Relaxed structures: amorphous Y0.8In0.2O1.5 on 4H-SiC

The learned potential PET-MAD made the insulator by melting and quenching. DFT then relaxed each cell, the stacks only partly.

A periodic stack with two interfaces, and hydrogen caps where the channel is cut (C120H24In8O72Si120Y32), relaxed in r2SCAN:
376
Lattice="9.2284 5.328 0 -9.2284 5.328 0 0 0 47.1661" pbc="T T T"
Si -4.611 7.988 0.052
Si -6.168 5.32 0.38
C -3.077 1.782 0.597
C -0.003 1.791 0.637
C -4.614 4.425 0.602
C 1.55 4.44 0.618
C 4.61 4.447 0.6
C 7.686 4.441 0.612
C -1.542 4.46 0.591
C -3.084 7.094 0.63
C 0.001 7.106 0.616
C 3.074 7.122 0.607
C 1.511 9.78 0.637
C 3.069 1.78 0.653
Si -0.006 1.781 2.507
Si -4.608 4.43 2.54
Si -1.536 4.448 2.491
Si 1.537 4.442 2.496
Si 4.618 4.445 2.501
Si 7.686 4.443 2.496
Si -3.069 7.102 2.509
Si 0.002 7.098 2.496
Si 3.077 7.101 2.491
Si 6.151 7.099 2.491
Si 3.072 1.781 2.563
Si 1.526 9.765 2.552
C -1.538 0.888 3.142
C 1.538 0.888 3.142
C -6.152 3.552 3.142
C -3.076 3.552 3.142
C 0 3.552 3.142
C 3.076 3.552 3.142
C 6.152 3.552 3.142
C -4.614 6.216 3.142
C -1.538 6.216 3.142
C 1.538 6.216 3.142
C 4.614 6.216 3.142
C 0 8.88 3.142
Si -1.538 0.888 5.036
Si 1.538 0.888 5.036
Si -6.152 3.552 5.036
Si -3.076 3.552 5.036
Si 0 3.552 5.036
Si 3.076 3.552 5.036
Si 6.152 3.552 5.036
Si -4.614 6.216 5.036
Si -1.538 6.216 5.036
Si 1.538 6.216 5.036
Si 4.614 6.216 5.036
Si 0 8.88 5.036
C -3.076 1.776 5.666
C 0 1.776 5.666
C 3.076 1.776 5.666
C -7.69 4.44 5.666
C -4.614 4.44 5.666
C -1.538 4.44 5.666
C 1.538 4.44 5.666
C 4.614 4.44 5.666
C 7.69 4.44 5.666
C -3.076 7.104 5.666
C 0 7.104 5.666
C 3.076 7.104 5.666
Si -3.076 1.776 7.554
Si 0 1.776 7.554
Si 3.076 1.776 7.554
Si -7.69 4.44 7.554
Si -4.614 4.44 7.554
Si -1.538 4.44 7.554
Si 1.538 4.44 7.554
Si 4.614 4.44 7.554
Si 7.69 4.44 7.554
Si -3.076 7.104 7.554
Si 0 7.104 7.554
Si 3.076 7.104 7.554
C 0 0 8.178
C -4.614 2.664 8.178
C -1.538 2.664 8.178
C 1.538 2.664 8.178
C 4.614 2.664 8.178
C -6.152 5.328 8.178
C -3.076 5.328 8.178
C 0 5.328 8.178
C 3.076 5.328 8.178
C 6.152 5.328 8.178
C -1.538 7.992 8.178
C 1.538 7.992 8.178
Si 0 0 10.071
Si -4.614 2.664 10.071
Si -1.538 2.664 10.071
Si 1.538 2.664 10.071
Si 4.614 2.664 10.071
Si -6.152 5.328 10.071
Si -3.076 5.328 10.071
Si 0 5.328 10.071
Si 3.076 5.328 10.071
Si 6.152 5.328 10.071
Si -1.538 7.992 10.071
Si 1.538 7.992 10.071
C -3.076 1.776 10.702
C 0 1.776 10.702
C 3.076 1.776 10.702
C -7.69 4.44 10.702
C -4.614 4.44 10.702
C -1.538 4.44 10.702
C 1.538 4.44 10.702
C 4.614 4.44 10.702
C 7.69 4.44 10.702
C -3.076 7.104 10.702
C 0 7.104 10.702
C 3.076 7.104 10.702
H -3.076 1.776 11.772
H 0 1.776 11.772
H 3.076 1.776 11.772
H -7.69 4.44 11.772
H -4.614 4.44 11.772
H -1.538 4.44 11.772
H 1.538 4.44 11.772
H 4.614 4.44 11.772
H 7.69 4.44 11.772
H -3.076 7.104 11.772
H 0 7.104 11.772
H 3.076 7.104 11.772
H -3.076 1.776 15.632
H 0 1.776 15.632
H 3.076 1.776 15.632
H -7.69 4.44 15.632
H -4.614 4.44 15.632
H -1.538 4.44 15.632
H 1.538 4.44 15.632
H 4.614 4.44 15.632
H 7.69 4.44 15.632
H -3.076 7.104 15.632
H 0 7.104 15.632
H 3.076 7.104 15.632
C -3.076 1.776 16.702
C 0 1.776 16.702
C 3.076 1.776 16.702
C -7.69 4.44 16.702
C -4.614 4.44 16.702
C -1.538 4.44 16.702
C 1.538 4.44 16.702
C 4.614 4.44 16.702
C 7.69 4.44 16.702
C -3.076 7.104 16.702
C 0 7.104 16.702
C 3.076 7.104 16.702
Si 0 0 17.333
Si -4.614 2.664 17.333
Si -1.538 2.664 17.333
Si 1.538 2.664 17.333
Si 4.614 2.664 17.333
Si -6.152 5.328 17.333
Si -3.076 5.328 17.333
Si 0 5.328 17.333
Si 3.076 5.328 17.333
Si 6.152 5.328 17.333
Si -1.538 7.992 17.333
Si 1.538 7.992 17.333
C 0 0 19.227
C -4.614 2.664 19.227
C -1.538 2.664 19.227
C 1.538 2.664 19.227
C 4.614 2.664 19.227
C -6.152 5.328 19.227
C -3.076 5.328 19.227
C 0 5.328 19.227
C 3.076 5.328 19.227
C 6.152 5.328 19.227
C -1.538 7.992 19.227
C 1.538 7.992 19.227
Si -3.076 1.776 19.85
Si 0 1.776 19.85
Si 3.076 1.776 19.85
Si -7.69 4.44 19.85
Si -4.614 4.44 19.85
Si -1.538 4.44 19.85
Si 1.538 4.44 19.85
Si 4.614 4.44 19.85
Si 7.69 4.44 19.85
Si -3.076 7.104 19.85
Si 0 7.104 19.85
Si 3.076 7.104 19.85
C -3.076 1.776 21.738
C 0 1.776 21.738
C 3.076 1.776 21.738
C -7.69 4.44 21.738
C -4.614 4.44 21.738
C -1.538 4.44 21.738
C 1.538 4.44 21.738
C 4.614 4.44 21.738
C 7.69 4.44 21.738
C -3.076 7.104 21.738
C 0 7.104 21.738
C 3.076 7.104 21.738
Si -1.538 0.888 22.369
Si 1.538 0.888 22.369
Si -6.152 3.552 22.369
Si -3.076 3.552 22.369
Si 0 3.552 22.369
Si 3.076 3.552 22.369
Si 6.152 3.552 22.369
Si -4.614 6.216 22.369
Si -1.538 6.216 22.369
Si 1.538 6.216 22.369
Si 4.614 6.216 22.369
Si 0 8.88 22.369
C -1.538 0.888 24.262
C 1.538 0.888 24.262
C -6.152 3.552 24.262
C -3.076 3.552 24.262
C 0 3.552 24.262
C 3.076 3.552 24.262
C 6.152 3.552 24.262
C -4.614 6.216 24.262
C -1.538 6.216 24.262
C 1.538 6.216 24.262
C 4.614 6.216 24.262
C 0 8.88 24.262
Si -3.066 1.77 24.912
Si 0.005 1.79 24.879
Si -4.61 4.434 24.9
Si -1.533 4.438 24.918
Si 1.542 4.443 24.906
Si 4.608 4.434 24.903
Si -6.159 7.098 24.876
Si -3.076 7.095 24.893
Si -0.001 7.098 24.9
Si 3.075 7.114 24.904
Si -1.538 9.763 24.876
Si 1.539 9.762 24.857
C -6.175 7.068 26.739
C 1.523 9.752 26.712
C 0.025 1.813 26.756
C -4.605 4.416 26.785
C -1.519 4.436 26.823
C 4.602 4.411 26.81
C 1.564 4.457 26.795
C -3.084 7.074 26.789
C -0.006 7.089 26.81
C 3.082 7.136 26.813
C 6.191 7.07 26.829
C -1.526 9.751 26.764
Si 0.025 0.038 27.271
Si -4.566 2.65 27.437
Si 1.577 2.684 27.408
Si -6.178 5.285 27.364
Si 6.156 5.263 27.405
Si 3.088 5.365 27.441
Si -4.66 7.92 27.368
Si -1.56 7.967 27.37
Si 1.51 8.014 27.391
Si -1.487 2.668 27.461
Si -3.078 5.286 27.451
Si 0.034 5.314 27.481
O 0.08 0.15 28.901
O 1.642 2.758 29.048
O -6.278 5.175 28.967
O -4.763 7.713 28.989
O -1.391 2.67 29.121
O 6.178 5.115 29.069
O -3.111 5.202 29.086
O 0.105 5.302 29.114
O 3.108 5.551 29.064
O 4.798 7.877 29.083
O -1.642 8.003 29.061
O 1.409 8.102 29.075
In -0.183 9.105 29.967
In 5.767 3.341 30.226
Y -4.95 5.804 30.443
Y 6.376 6.901 30.367
Y 0.666 1.56 30.544
Y 3.094 7.566 30.476
Y 2.144 4.433 30.626
Y -1.438 4.883 30.57
O -3.059 6.864 31.246
O 8.206 5.213 31.273
O 0.358 3.493 31.511
O 4.171 3.859 31.474
O -5.513 3.917 31.7
O 1.748 6.387 31.698
O -6.766 6.476 31.664
O -2.341 3.188 31.838
O 4.783 6.547 31.877
O -0.949 5.62 32.782
Y -4.077 2.913 33.251
In 4.633 4.745 33.285
In -6.35 5.238 33.278
In -0.697 3.6 33.406
Y -2.825 6.711 33.418
Y 0.607 7.075 33.444
Y 8.3 5.113 33.47
O 1.123 9.369 33.501
O -4.26 5.119 33.712
O -1.289 8.285 33.929
O -0.156 1.676 34.105
O -4.261 8.158 34.34
O 6.322 5.323 34.387
O 3.149 4.946 34.746
O -2.505 3.147 34.826
O 3.671 8.376 35.077
O -6.479 5.891 35.346
O 0.116 4.128 35.4
Y 3.142 2.807 35.643
O -2.405 6.278 35.642
O 1.048 7.173 35.594
Y -2.54 8.785 35.791
Y 1.405 9.445 35.768
Y -3.862 4.625 35.902
Y -0.919 2.332 36.111
Y 3.164 6.558 36.17
O 8.589 4.97 36.485
Y -0.483 5.768 36.725
O 4.766 3.355 37.127
O 1.875 2.327 37.515
O -1.942 3.93 37.515
O -1.476 7.719 37.659
O -4.501 5.454 37.904
O 1.882 5.72 37.877
O 1.713 9.16 37.925
O 4.363 7.63 38.016
Y -6.622 5.777 38.609
Y -3.459 7.364 38.606
Y -0.429 9.323 38.719
In 2.502 3.841 38.825
Y -3.503 3.699 39.053
Y 2.585 7.455 39.26
O 3.713 2.146 39.763
O -2.387 9.024 40.009
O -2.509 1.881 40.106
O 0.494 7.814 40.113
O 3.45 5.332 40.168
O -8.518 5.601 40.154
O 0.91 3.725 40.261
O -5.759 4.286 40.272
O -2.879 5.925 40.386
Y 5.636 5.381 40.669
Y -0.428 2.07 40.779
Y -4.806 6.222 41.363
Y -1.157 7.209 41.419
In 1.698 5.25 41.467
Y 1.759 9.328 41.851
O 2.382 7.241 42.162
O -0.077 5.684 42.583
O -0.236 8.793 42.667
O -1.032 2.216 42.834
O 5.736 5.426 42.842
O -4.066 7.583 42.934
O -5.94 5.274 43.05
O 2.245 4.292 43.22
Y 4.266 4.161 44.039
Y -2.988 1.908 44.17
Y 0.21 3.495 44.168
Y 1.507 6.527 44.18
Y -1.318 9.602 44.311
In -4.662 6.184 44.415
O -0.031 0.039 45.526
O 1.573 2.606 45.534
O -4.527 2.65 45.455
O -1.484 2.707 45.522
O -3.21 5.281 45.485
O 0.126 5.295 45.498
O 6.142 5.334 45.467
O 3.102 5.436 45.494
O -1.607 7.959 45.532
O 1.503 8.113 45.539
O 4.481 2.6 45.587
Si -0.019 0.038 47.135
Si 1.524 2.664 47.138
Si -3.08 5.337 47.109
Si 0.02 5.334 47.133
Si 6.155 5.33 47.142
Si 3.07 5.354 47.129
Si -1.544 7.975 47.144
Si 1.53 8.007 47.142
Si 4.606 7.971 47.073
Si -1.529 2.68 47.16

A periodic stack with two interfaces, and hydrogen caps where the channel is cut (C120H24In8O72Si120Y32), relaxed in r2SCAN:
376
Lattice="9.2284 5.328 0 -9.2284 5.328 0 0 0 47.6309" pbc="T T T"
Si -4.625 2.677 0.009
Si -1.522 2.677 0.01
Si 1.556 2.668 0.014
Si -3.09 5.356 0.044
Si 6.156 5.361 0.002
C -3.073 1.797 0.612
C 0.006 1.772 0.604
C -1.544 4.447 0.612
C 1.551 4.443 0.619
C -4.634 4.453 0.605
C 4.625 4.458 0.614
C -6.141 7.1 0.606
C -3.08 7.124 0.629
C 0.007 7.077 0.63
C 3.087 7.123 0.635
C -1.537 9.753 0.558
C 1.522 9.761 0.623
Si -3.078 1.779 2.516
Si 0.003 1.773 2.505
Si -4.622 4.441 2.511
Si -1.537 4.441 2.509
Si 1.539 4.442 2.506
Si 4.617 4.441 2.507
Si -6.148 7.102 2.507
Si -3.076 7.11 2.517
Si 0 7.097 2.508
Si 3.078 7.108 2.514
Si -1.536 9.761 2.49
Si 1.534 9.767 2.506
C -1.538 0.888 3.142
C 1.538 0.888 3.142
C -6.152 3.552 3.142
C -3.076 3.552 3.142
C 0 3.552 3.142
C 3.076 3.552 3.142
C 6.152 3.552 3.142
C -4.614 6.216 3.142
C -1.538 6.216 3.142
C 1.538 6.216 3.142
C 4.614 6.216 3.142
C 0 8.88 3.142
Si -1.538 0.888 5.036
Si 1.538 0.888 5.036
Si -6.152 3.552 5.036
Si -3.076 3.552 5.036
Si 0 3.552 5.036
Si 3.076 3.552 5.036
Si 6.152 3.552 5.036
Si -4.614 6.216 5.036
Si -1.538 6.216 5.036
Si 1.538 6.216 5.036
Si 4.614 6.216 5.036
Si 0 8.88 5.036
C -3.076 1.776 5.666
C 0 1.776 5.666
C 3.076 1.776 5.666
C -7.69 4.44 5.666
C -4.614 4.44 5.666
C -1.538 4.44 5.666
C 1.538 4.44 5.666
C 4.614 4.44 5.666
C 7.69 4.44 5.666
C -3.076 7.104 5.666
C 0 7.104 5.666
C 3.076 7.104 5.666
Si -3.076 1.776 7.554
Si 0 1.776 7.554
Si 3.076 1.776 7.554
Si -7.69 4.44 7.554
Si -4.614 4.44 7.554
Si -1.538 4.44 7.554
Si 1.538 4.44 7.554
Si 4.614 4.44 7.554
Si 7.69 4.44 7.554
Si -3.076 7.104 7.554
Si 0 7.104 7.554
Si 3.076 7.104 7.554
C 0 0 8.178
C -4.614 2.664 8.178
C -1.538 2.664 8.178
C 1.538 2.664 8.178
C 4.614 2.664 8.178
C -6.152 5.328 8.178
C -3.076 5.328 8.178
C 0 5.328 8.178
C 3.076 5.328 8.178
C 6.152 5.328 8.178
C -1.538 7.992 8.178
C 1.538 7.992 8.178
Si 0 0 10.071
Si -4.614 2.664 10.071
Si -1.538 2.664 10.071
Si 1.538 2.664 10.071
Si 4.614 2.664 10.071
Si -6.152 5.328 10.071
Si -3.076 5.328 10.071
Si 0 5.328 10.071
Si 3.076 5.328 10.071
Si 6.152 5.328 10.071
Si -1.538 7.992 10.071
Si 1.538 7.992 10.071
C -3.076 1.776 10.702
C 0 1.776 10.702
C 3.076 1.776 10.702
C -7.69 4.44 10.702
C -4.614 4.44 10.702
C -1.538 4.44 10.702
C 1.538 4.44 10.702
C 4.614 4.44 10.702
C 7.69 4.44 10.702
C -3.076 7.104 10.702
C 0 7.104 10.702
C 3.076 7.104 10.702
H -3.076 1.776 11.772
H 0 1.776 11.772
H 3.076 1.776 11.772
H -7.69 4.44 11.772
H -4.614 4.44 11.772
H -1.538 4.44 11.772
H 1.538 4.44 11.772
H 4.614 4.44 11.772
H 7.69 4.44 11.772
H -3.076 7.104 11.772
H 0 7.104 11.772
H 3.076 7.104 11.772
H -3.076 1.776 15.632
H 0 1.776 15.632
H 3.076 1.776 15.632
H -7.69 4.44 15.632
H -4.614 4.44 15.632
H -1.538 4.44 15.632
H 1.538 4.44 15.632
H 4.614 4.44 15.632
H 7.69 4.44 15.632
H -3.076 7.104 15.632
H 0 7.104 15.632
H 3.076 7.104 15.632
C -3.076 1.776 16.702
C 0 1.776 16.702
C 3.076 1.776 16.702
C -7.69 4.44 16.702
C -4.614 4.44 16.702
C -1.538 4.44 16.702
C 1.538 4.44 16.702
C 4.614 4.44 16.702
C 7.69 4.44 16.702
C -3.076 7.104 16.702
C 0 7.104 16.702
C 3.076 7.104 16.702
Si 0 0 17.333
Si -4.614 2.664 17.333
Si -1.538 2.664 17.333
Si 1.538 2.664 17.333
Si 4.614 2.664 17.333
Si -6.152 5.328 17.333
Si -3.076 5.328 17.333
Si 0 5.328 17.333
Si 3.076 5.328 17.333
Si 6.152 5.328 17.333
Si -1.538 7.992 17.333
Si 1.538 7.992 17.333
C 0 0 19.227
C -4.614 2.664 19.227
C -1.538 2.664 19.227
C 1.538 2.664 19.227
C 4.614 2.664 19.227
C -6.152 5.328 19.227
C -3.076 5.328 19.227
C 0 5.328 19.227
C 3.076 5.328 19.227
C 6.152 5.328 19.227
C -1.538 7.992 19.227
C 1.538 7.992 19.227
Si -3.076 1.776 19.85
Si 0 1.776 19.85
Si 3.076 1.776 19.85
Si -7.69 4.44 19.85
Si -4.614 4.44 19.85
Si -1.538 4.44 19.85
Si 1.538 4.44 19.85
Si 4.614 4.44 19.85
Si 7.69 4.44 19.85
Si -3.076 7.104 19.85
Si 0 7.104 19.85
Si 3.076 7.104 19.85
C -3.076 1.776 21.738
C 0 1.776 21.738
C 3.076 1.776 21.738
C -7.69 4.44 21.738
C -4.614 4.44 21.738
C -1.538 4.44 21.738
C 1.538 4.44 21.738
C 4.614 4.44 21.738
C 7.69 4.44 21.738
C -3.076 7.104 21.738
C 0 7.104 21.738
C 3.076 7.104 21.738
Si -1.538 0.888 22.369
Si 1.538 0.888 22.369
Si -6.152 3.552 22.369
Si -3.076 3.552 22.369
Si 0 3.552 22.369
Si 3.076 3.552 22.369
Si 6.152 3.552 22.369
Si -4.614 6.216 22.369
Si -1.538 6.216 22.369
Si 1.538 6.216 22.369
Si 4.614 6.216 22.369
Si 0 8.88 22.369
C -1.538 0.888 24.262
C 1.538 0.888 24.262
C -6.152 3.552 24.262
C -3.076 3.552 24.262
C 0 3.552 24.262
C 3.076 3.552 24.262
C 6.152 3.552 24.262
C -4.614 6.216 24.262
C -1.538 6.216 24.262
C 1.538 6.216 24.262
C 4.614 6.216 24.262
C 0 8.88 24.262
Si 0.01 1.778 24.898
Si 3.075 1.774 24.901
Si -7.685 4.439 24.908
Si -4.616 4.439 24.889
Si -1.533 4.428 24.885
Si 1.538 4.436 24.913
Si 4.601 4.44 24.888
Si 7.691 4.448 24.906
Si -3.075 7.099 24.882
Si -0.003 7.098 24.901
Si 3.068 7.107 24.898
Si 6.151 7.101 24.885
C 0.037 1.774 26.786
C -7.676 4.432 26.821
C -4.608 4.435 26.784
C -1.528 4.389 26.763
C 1.534 4.435 26.808
C 4.569 4.437 26.771
C 7.683 4.465 26.836
C -6.143 7.095 26.79
C -3.073 7.091 26.776
C -0.026 7.084 26.793
C 3.05 7.122 26.791
C 6.143 7.092 26.771
Si -3.037 5.292 27.346
Si -1.511 2.604 27.397
Si -6.127 5.332 27.438
Si -0.014 5.281 27.439
Si 6.071 5.33 27.393
Si -9.186 5.351 27.413
Si 3.031 5.363 27.442
Si -4.613 7.99 27.375
Si -1.554 7.992 27.383
Si 1.489 7.975 27.45
Si 4.607 7.977 27.374
Si 1.57 2.672 27.486
O -1.472 2.413 29.034
O -2.961 5.243 29.003
O 5.888 5.264 29.041
O -4.543 7.995 29.029
O 4.634 7.971 29.025
O -1.603 8.072 29.049
O 1.678 2.602 29.109
O -0.098 5.246 29.053
O -9.102 5.387 29.086
O -6.051 5.37 29.112
O 3.017 5.497 29.072
O 1.356 7.933 29.091
In -2.885 3.34 30.087
Y 7.611 4.647 30.129
Y -4.323 6.247 30.34
Y 4.179 4.358 30.377
Y -0.469 6.775 30.399
Y 1.588 0.948 30.472
Y 2.984 8.037 30.522
O -4.403 4.164 31.298
O -7.133 4.359 31.643
O 3.718 2.366 31.714
O 6.006 4.604 31.759
O -2.484 6.299 31.812
O 1.201 6.929 31.818
O -0.894 8.721 31.763
O 3.852 6.198 32.017
O -2.187 2.681 32.095
O 0.961 1.403 32.652
Y -2.695 8.194 33.026
Y -3.421 4.67 33.139
In 2.193 5.726 33.139
Y 5.778 6.37 33.115
Y 0.82 8.76 33.074
Y -0.42 2.857 33.37
Y 2.841 2.053 33.667
O 1.563 3.891 33.67
O -4.322 6.425 34.167
O -4.289 2.804 34.25
O -1.02 8.209 34.47
O -1.636 4.505 34.631
O 5.967 4.663 34.661
O 1.571 6.991 34.661
O -1.527 1.567 34.768
O -7.867 4.567 35.125
Y 8.348 4.847 35.488
Y -0.556 6.231 35.591
Y 3.042 8.365 35.629
In -2.778 3.004 35.827
O 3.568 2.86 36.044
In 4.72 4.617 36.339
Y -4.239 6.419 36.417
O -4.405 4.192 36.587
O 4.133 6.54 36.839
O -2.199 6.925 36.886
O 0.374 5.206 37.234
O -0.682 9.863 37.55
O 2.429 8.489 37.714
O -2.362 2.758 37.841
O 1.077 1.967 37.939
Y -7.814 5.107 38.144
O 5.161 3.713 38.202
O -5.586 6.113 38.245
Y -0.335 3.428 38.411
Y -4.622 2.765 38.486
Y 3.007 2.92 38.527
Y 1.638 6.499 38.624
Y -1.908 8.345 38.621
O -0.022 7.409 39.502
O 1.525 4.383 39.626
O 3.262 7.15 39.983
In -4.602 5.99 40.089
O -7.83 4.958 40.289
O -2.804 6.962 40.275
O -4.229 4.01 40.471
O 3.682 2.434 40.618
O -0.672 2.646 40.608
O -1.816 9.469 40.805
Y -0.425 0.433 41.359
Y 2.549 8.721 41.394
In 0.854 3.917 41.503
Y -0.827 7.28 41.54
Y 5.464 3.376 41.556
Y -2.404 3.561 41.834
O -0.804 5.12 42.177
O 0.904 8.008 42.599
O -1.982 1.682 43.042
O -2.397 7.58 43.13
O -8.739 5.586 43.199
O 1.325 3.265 43.309
O -5.933 4.103 43.289
O 4.695 4.192 43.359
O -2.953 4.138 43.794
Y 1.358 9.298 44.481
Y 0.119 1.837 44.62
Y -1.498 5.811 44.607
Y 2.952 3.857 44.707
In -3.07 1.939 44.807
Y -2.957 8.94 44.794
In -4.696 4.624 44.857
O 4.61 2.79 45.946
O -9.177 5.325 45.922
O -1.486 2.63 45.974
O 1.61 2.642 46.001
O -4.562 2.765 45.954
O -0.038 5.22 45.96
O -6.302 5.263 45.951
O 3.119 5.418 46.015
O -3.14 5.454 46.024
O 6.196 5.468 45.952
O -1.535 7.776 45.952
O 1.5 7.919 46.021
Si 4.612 2.682 47.617
Si -6.199 5.323 47.611
Si 0.018 5.31 47.588
Si 3.082 5.367 47.624
Si -1.509 7.938 47.61
Si 1.532 7.968 47.618
Si 0.01 10.642 47.574
